Relaxed structures from a DFT study of a single Cu adatom on Cu(100) with Ru in a quarter of its top layer

They can include metastable forms and reference structures, such as a clean host or a free molecule. Learned potentials proposed many of the starting structures, and made any amorphous part.

A clean slab (Cu76Ru4), relaxed in r2SCAN+rVV10 with the first 32 atoms held:
80
Lattice="10.0709 0 0 0 10.0709 0 0 0 22.6" pbc="T T F"
Cu 0 -0.001 2
Cu 2.518 -0.001 2
Cu 5.035 -0.001 2
Cu 7.553 -0.001 2
Cu 0 2.517 2
Cu 2.518 2.517 2
Cu 5.035 2.517 2
Cu 7.553 2.517 2
Cu 0 5.035 2
Cu 2.518 5.035 2
Cu 5.035 5.035 2
Cu 7.553 5.035 2
Cu 0 7.552 2
Cu 2.518 7.552 2
Cu 5.035 7.552 2
Cu 7.553 7.552 2
Cu 1.259 1.258 3.78
Cu 3.777 1.258 3.78
Cu 6.294 1.258 3.78
Cu 8.812 1.258 3.78
Cu 1.259 3.776 3.78
Cu 3.777 3.776 3.78
Cu 6.294 3.776 3.78
Cu 8.812 3.776 3.78
Cu 1.259 6.294 3.78
Cu 3.777 6.294 3.78
Cu 6.294 6.294 3.78
Cu 8.812 6.294 3.78
Cu 1.259 8.811 3.78
Cu 3.777 8.811 3.78
Cu 6.294 8.811 3.78
Cu 8.812 8.811 3.78
Cu 0 -0.001 5.568
Cu 2.518 -0.001 5.564
Cu 5.035 -0.001 5.568
Cu 7.553 -0.001 5.564
Cu 0 2.517 5.564
Cu 2.518 2.517 5.566
Cu 5.035 2.517 5.564
Cu 7.553 2.517 5.566
Cu 0 5.035 5.568
Cu 2.518 5.035 5.564
Cu 5.035 5.035 5.568
Cu 7.553 5.035 5.564
Cu 0 7.552 5.564
Cu 2.518 7.552 5.566
Cu 5.035 7.553 5.564
Cu 7.553 7.552 5.566
Cu 1.263 1.262 7.356
Cu 3.773 1.262 7.356
Cu 6.298 1.262 7.356
Cu 8.808 1.262 7.356
Cu 1.263 3.772 7.356
Cu 3.773 3.772 7.356
Cu 6.298 3.772 7.356
Cu 8.808 3.772 7.356
Cu 1.263 6.297 7.356
Cu 3.773 6.297 7.356
Cu 6.298 6.297 7.356
Cu 8.808 6.297 7.356
Cu 1.263 8.808 7.356
Cu 3.773 8.808 7.356
Cu 6.298 8.808 7.356
Cu 8.808 8.808 7.356
Cu 2.518 -0.001 9.106
Cu 7.553 -0.001 9.106
Cu 0 2.517 9.106
Cu 2.518 2.517 9.139
Cu 5.035 2.517 9.106
Cu 7.553 2.517 9.139
Cu 2.518 5.035 9.106
Cu 7.553 5.035 9.106
Cu 0 7.552 9.106
Cu 2.518 7.552 9.139
Cu 5.035 7.552 9.106
Cu 7.553 7.552 9.139
Ru 0 -0.001 9.196
Ru 5.035 -0.001 9.196
Ru 0 5.035 9.196
Ru 5.035 5.035 9.196

A clean slab (Cu76Ru4), relaxed in PBEsol with the first 32 atoms held:
80
Lattice="10.08 0 0 0 10.08 0 0 0 22.6203" pbc="T T F"
Cu 0 -0.001 2.002
Cu 2.52 -0.001 2.002
Cu 5.04 -0.001 2.002
Cu 7.56 -0.001 2.002
Cu 0 2.519 2.002
Cu 2.52 2.519 2.002
Cu 5.04 2.519 2.002
Cu 7.56 2.519 2.002
Cu 0 5.039 2.002
Cu 2.52 5.039 2.002
Cu 5.04 5.039 2.002
Cu 7.56 5.039 2.002
Cu 0 7.559 2.002
Cu 2.52 7.559 2.002
Cu 5.04 7.559 2.002
Cu 7.56 7.559 2.002
Cu 1.26 1.259 3.784
Cu 3.78 1.259 3.784
Cu 6.3 1.259 3.784
Cu 8.82 1.259 3.784
Cu 1.26 3.779 3.784
Cu 3.78 3.779 3.784
Cu 6.3 3.779 3.784
Cu 8.82 3.779 3.784
Cu 1.26 6.299 3.784
Cu 3.78 6.299 3.784
Cu 6.3 6.299 3.784
Cu 8.82 6.299 3.784
Cu 1.26 8.819 3.784
Cu 3.78 8.819 3.784
Cu 6.3 8.819 3.784
Cu 8.82 8.819 3.784
Cu 0 -0.001 5.567
Cu 2.52 -0.001 5.564
Cu 5.04 -0.001 5.567
Cu 7.56 -0.001 5.564
Cu 0 2.519 5.564
Cu 2.52 2.519 5.566
Cu 5.04 2.519 5.564
Cu 7.56 2.519 5.566
Cu 0 5.039 5.567
Cu 2.52 5.039 5.564
Cu 5.04 5.039 5.567
Cu 7.56 5.039 5.564
Cu 0 7.559 5.564
Cu 2.52 7.559 5.566
Cu 5.04 7.559 5.564
Cu 7.56 7.559 5.566
Cu 1.263 1.262 7.352
Cu 3.777 1.262 7.352
Cu 6.303 1.262 7.352
Cu 8.817 1.262 7.352
Cu 1.263 3.776 7.352
Cu 3.777 3.776 7.352
Cu 6.303 3.776 7.352
Cu 8.817 3.776 7.352
Cu 1.263 6.302 7.352
Cu 3.777 6.302 7.352
Cu 6.303 6.302 7.352
Cu 8.817 6.302 7.352
Cu 1.263 8.816 7.352
Cu 3.777 8.816 7.352
Cu 6.303 8.816 7.352
Cu 8.817 8.816 7.352
Cu 2.52 -0.001 9.102
Cu 7.56 -0.001 9.102
Cu 0 2.519 9.102
Cu 2.52 2.519 9.127
Cu 5.04 2.519 9.102
Cu 7.56 2.519 9.127
Cu 2.52 5.039 9.102
Cu 7.56 5.039 9.102
Cu 0 7.559 9.102
Cu 2.52 7.559 9.127
Cu 5.04 7.559 9.102
Cu 7.56 7.559 9.127
Ru 0 -0.001 9.152
Ru 5.04 -0.001 9.152
Ru 0 5.039 9.152
Ru 5.04 5.039 9.152

A clean slab (Cu76Ru4), relaxed in RPBE with the first 32 atoms held:
80
Lattice="10.3891 0 0 0 10.3891 0 0 0 23.3142" pbc="T T F"
Cu 0 -0.001 2.063
Cu 2.597 -0.001 2.063
Cu 5.195 -0.001 2.063
Cu 7.792 -0.001 2.063
Cu 0 2.597 2.063
Cu 2.597 2.597 2.063
Cu 5.195 2.597 2.063
Cu 7.792 2.597 2.063
Cu 0 5.194 2.063
Cu 2.597 5.194 2.063
Cu 5.195 5.194 2.063
Cu 7.792 5.194 2.063
Cu 0 7.791 2.063
Cu 2.597 7.791 2.063
Cu 5.195 7.791 2.063
Cu 7.792 7.791 2.063
Cu 1.299 1.298 3.9
Cu 3.896 1.298 3.9
Cu 6.493 1.298 3.9
Cu 9.091 1.298 3.9
Cu 1.299 3.895 3.9
Cu 3.896 3.895 3.9
Cu 6.493 3.895 3.9
Cu 9.091 3.895 3.9
Cu 1.299 6.492 3.9
Cu 3.896 6.492 3.9
Cu 6.493 6.492 3.9
Cu 9.091 6.492 3.9
Cu 1.299 9.09 3.9
Cu 3.896 9.09 3.9
Cu 6.493 9.09 3.9
Cu 9.091 9.09 3.9
Cu 0 -0.001 5.737
Cu 2.597 -0.001 5.734
Cu 5.195 -0.001 5.737
Cu 7.792 -0.001 5.734
Cu 0 2.597 5.734
Cu 2.597 2.597 5.741
Cu 5.195 2.597 5.734
Cu 7.792 2.597 5.741
Cu 0 5.194 5.737
Cu 2.597 5.194 5.734
Cu 5.195 5.194 5.737
Cu 7.792 5.194 5.734
Cu 0 7.791 5.734
Cu 2.597 7.791 5.741
Cu 5.195 7.791 5.734
Cu 7.792 7.791 5.741
Cu 1.301 1.3 7.581
Cu 3.894 1.3 7.58
Cu 6.495 1.3 7.58
Cu 9.088 1.3 7.581
Cu 1.301 3.893 7.58
Cu 3.894 3.893 7.581
Cu 6.495 3.893 7.581
Cu 9.088 3.893 7.58
Cu 1.301 6.495 7.58
Cu 3.894 6.495 7.581
Cu 6.495 6.495 7.581
Cu 9.088 6.495 7.58
Cu 1.301 9.088 7.581
Cu 3.894 9.088 7.58
Cu 6.495 9.088 7.58
Cu 9.088 9.088 7.581
Ru 0 -0.001 9.411
Cu 2.597 -0.001 9.381
Ru 5.195 -0.001 9.411
Cu 7.792 -0.001 9.381
Cu 0 2.597 9.381
Cu 2.597 2.597 9.406
Cu 5.195 2.597 9.381
Cu 7.792 2.597 9.406
Ru 0 5.194 9.411
Cu 2.597 5.194 9.381
Ru 5.195 5.194 9.411
Cu 7.792 5.194 9.381
Cu 0 7.791 9.381
Cu 2.597 7.791 9.406
Cu 5.195 7.791 9.381
Cu 7.792 7.791 9.406
